Relaxed crystal structures

SrTaSbO6 (P312), relaxed in HSE06:
{"group": "P312", "cell": {"a": 5.317, "c": 5.347}, "sites": [["Sr", "1a", 0, 0, 0], ["Ta", "1d", "1/3", "2/3", 0.5], ["Sb", "1f", "2/3", "1/3", 0.5], ["O", "6l", 0.3822, 0.0012, 0.2958]]}

NaTaTeO6 (P312), relaxed in HSE06:
{"group": "P312", "cell": {"a": 5.259, "c": 5.196}, "sites": [["Na", "1a", 0, 0, 0], ["Ta", "1d", "1/3", "2/3", 0.5], ["Te", "1f", "2/3", "1/3", 0.5], ["O", "6l", 0.3868, 0.0099, 0.2948]]}

LiTaMoO6 (P-421m), relaxed in HSE06:
{"group": "P-42_1m", "cell": {"a": 4.663, "c": 9.27}, "sites": [["Li", "2c", 0, 0.5, 0.4147], ["Ta", "2c", 0, 0.5, 0.0881], ["Mo", "2c", 0, 0.5, 0.7266], ["O", "4e", 0.2148, 0.7148, 0.229], ["O", "4e", 0.1985, 0.6985, 0.6077], ["O", "4e", 0.1974, 0.6974, 0.921]]}

NaTaMoO6 (C2/c), relaxed in HSE06:
{"group": "C2/c", "cell": {"a": 5.248, "b": 17.775, "c": 5.508, "beta": 90.78}, "sites": [["Na", "4e", 0, 0.5755, 0.25], ["Ta", "4c", 0.25, 0.25, 0], ["Mo", "4e", 0, 0.9221, 0.25], ["O", "4e", 0, 0.7207, 0.25], ["O", "4e", 0, 0.2641, 0.25], ["O", "8f", 0.3498, 0.3609, 0.0324], ["O", "8f", 0.7296, 0.4744, 0.1063]]}

KTaMoO6 (Cc), relaxed in HSE06:
{"group": "Cc", "cell": {"a": 5.328, "b": 19.211, "c": 5.587, "beta": 91.33}, "sites": [["K", "4a", 0, 0.5777, 0.255], ["Ta", "4a", 0.2741, 0.2491, -0.0215], ["Mo", "4a", 0.0015, 0.9073, 0.2496], ["O", "4a", 0.0076, 0.7268, 0.247], ["O", "4a", 0.0102, 0.2638, 0.2464], ["O", "4a", 0.3583, 0.3527, 0.0224], ["O", "4a", 0.6569, 0.3527, 0.4697], ["O", "4a", 0.7177, 0.4607, 0.1223], ["O", "4a", 0.2762, 0.4572, 0.3792]]}

NaTaWO6 (Cc), relaxed in HSE06:
{"group": "Cc", "cell": {"a": 5.328, "b": 17.423, "c": 5.427, "beta": 91.55}, "sites": [["Na", "4a", 0, 0.5766, 0.25], ["Ta", "4a", 0.2892, 0.2506, -0.0117], ["W", "4a", 0.0099, 0.9309, 0.2709], ["O", "4a", 0.0333, 0.718, 0.2536], ["O", "4a", 0.0383, 0.2596, 0.2534], ["O", "4a", 0.3799, 0.3629, 0.0526], ["O", "4a", 0.6891, 0.3622, 0.4539], ["O", "4a", 0.6838, 0.4906, 0.0653], ["O", "4a", 0.2364, 0.4664, 0.3991]]}

NaTaMoO6 (Cc), relaxed in HSE06:
{"group": "Cc", "cell": {"a": 5.253, "b": 17.775, "c": 5.516, "beta": 90.33}, "sites": [["Na", "4a", 0, 0.5751, 0.25], ["Ta", "4a", 0.2426, 0.2518, -0.0099], ["Mo", "4a", 0.0002, 0.9217, 0.252], ["O", "4a", 0.0025, 0.72, 0.2535], ["O", "4a", 0.0093, 0.2639, 0.2585], ["O", "4a", 0.3504, 0.3615, 0.0329], ["O", "4a", 0.6496, 0.36, 0.4669], ["O", "4a", 0.7306, 0.4743, 0.1093], ["O", "4a", 0.2714, 0.474, 0.398]]}

NaTaWO6 (C2/c), relaxed in HSE06:
{"group": "C2/c", "cell": {"a": 5.54, "b": 16.812, "c": 5.137, "beta": 92.13}, "sites": [["Na", "4e", 0, 0.5776, 0.25], ["Ta", "4c", 0.25, 0.25, 0], ["W", "4e", 0, 0.9415, 0.25], ["O", "4e", 0, 0.7154, 0.25], ["O", "4e", 0, 0.2401, 0.25], ["O", "8f", 0.3069, 0.3669, 0.0991], ["O", "8f", 0.7006, 0.4749, -0.0114]]}

KTaWO6 (Cc), relaxed in HSE06:
{"group": "Cc", "cell": {"a": 5.429, "b": 17.844, "c": 5.447, "beta": 92.06}, "sites": [["K", "4a", 0, 0.581, 0.25], ["Ta", "4a", 0.3484, 0.2467, -0.1046], ["W", "4a", 0.0174, 0.9252, 0.2014], ["O", "4a", 0.0781, 0.7229, 0.1625], ["O", "4a", 0.0779, 0.2612, 0.1573], ["O", "4a", 0.4283, 0.3586, -0.0351], ["O", "4a", 0.7234, 0.3608, 0.3714], ["O", "4a", 0.6469, 0.4959, 0.0103], ["O", "4a", 0.23, 0.4474, 0.3098]]}

KTaMoO6 (Cc), relaxed in r2SCAN:
{"group": "Ia", "cell": {"a": 7.29, "b": 9.532, "c": 8.336, "beta": 90.11}, "sites": [["K", "4a", 0.265, 0.1577, 0.96], ["Ta", "4a", 0.0141, 0.0076, 0.3115], ["Mo", "4a", 0.2571, 0.7252, 0.1053], ["O", "4a", 0.2667, 0.076, 0.3006], ["O", "4a", 0.2581, 0.6318, 0.2804], ["O", "4a", 0.0869, 0.6335, -0.0256], ["O", "4a", 0.4432, 0.6375, -0.0249], ["O", "4a", 0.087, 0.6339, 0.6384], ["O", "4a", 0.4424, 0.6369, 0.6381]]}

KTaMoO6 (Cc), relaxed in HSE06:
{"group": "Ia", "cell": {"a": 7.264, "b": 9.253, "c": 8.676, "beta": 89.92}, "sites": [["K", "4a", 0.265, 0.1597, 0.96], ["Ta", "4a", 0.0117, 0.0122, 0.3019], ["Mo", "4a", 0.2514, 0.7174, 0.0956], ["O", "4a", 0.2664, 0.078, 0.2945], ["O", "4a", 0.2521, 0.6092, 0.2523], ["O", "4a", 0.0864, 0.6359, -0.0385], ["O", "4a", 0.4404, 0.6425, -0.0387], ["O", "4a", 0.0877, 0.6374, 0.638], ["O", "4a", 0.4404, 0.6424, 0.6377]]}

KTaMoO6 (Pnma), relaxed in HSE06:
{"group": "Pnma", "cell": {"a": 8.872, "b": 7.29, "c": 9.177}, "sites": [["K", "4c", 0.3151, 0.25, 0.1883], ["Ta", "4a", 0, 0, 0], ["Mo", "4c", 0.7913, 0.25, 0.7176], ["O", "4c", 0.0021, 0.25, 0.0777], ["O", "4c", 0.9367, 0.25, 0.5998], ["O", "8d", 0.6586, 0.0734, 0.6401], ["O", "8d", 0.3434, 0.0732, 0.6425]]}

KTaMoO6 (P2), relaxed in HSE06:
{"group": "P2", "cell": {"a": 12.379, "b": 3.977, "c": 12.292, "beta": 90.63}, "sites": [["K", "1a", 0, 0.98, 0], ["K", "2e", 0.1711, 0.9496, 0.6743], ["K", "2e", 0.3199, 1.0018, 0.1659], ["Mo", "1b", 0, 0.4001, 0.5], ["Ta", "1c", 0.5, 0.5437, 0], ["Ta", "2e", 0.079, 0.5101, 0.2091], ["Ta", "2e", 0.2866, 0.5253, 0.4315], ["Mo", "2e", 0.785, 0.4233, 0.0815], ["Mo", "2e", 0.5624, 0.4172, 0.298], ["O", "1b", 0, -0.029, 0.5], ["O", "1c", 0.5, 0.0075, 0], ["O", "2e", 0.0708, -0.0149, 0.2083], ["O", "2e", 0.296, -0.012, 0.4306], ["O", "2e", 0.7886, -0.0099, 0.0744], ["O", "2e", 0.5728, -0.0109, 0.2907], ["O", "2e", 0.2153, 0.4926, 0.2899], ["O", "2e", 0.2874, 0.4729, 0.7943], ["O", "2e", 0.3412, 0.4998, 0.0034], ["O", "2e", 0.999, 0.4743, 0.3511], ["O", "2e", 0.1505, 0.4791, 0.5032], ["O", "2e", 0.4964, 0.501, 0.8395], ["O", "2e", 0.1424, 0.4807, 0.0688], ["O", "2e", 0.9218, 0.4906, 0.1403], ["O", "2e", 0.3492, 0.4963, 0.5854], ["O", "2e", 0.5635, 0.4707, 0.6359]]}
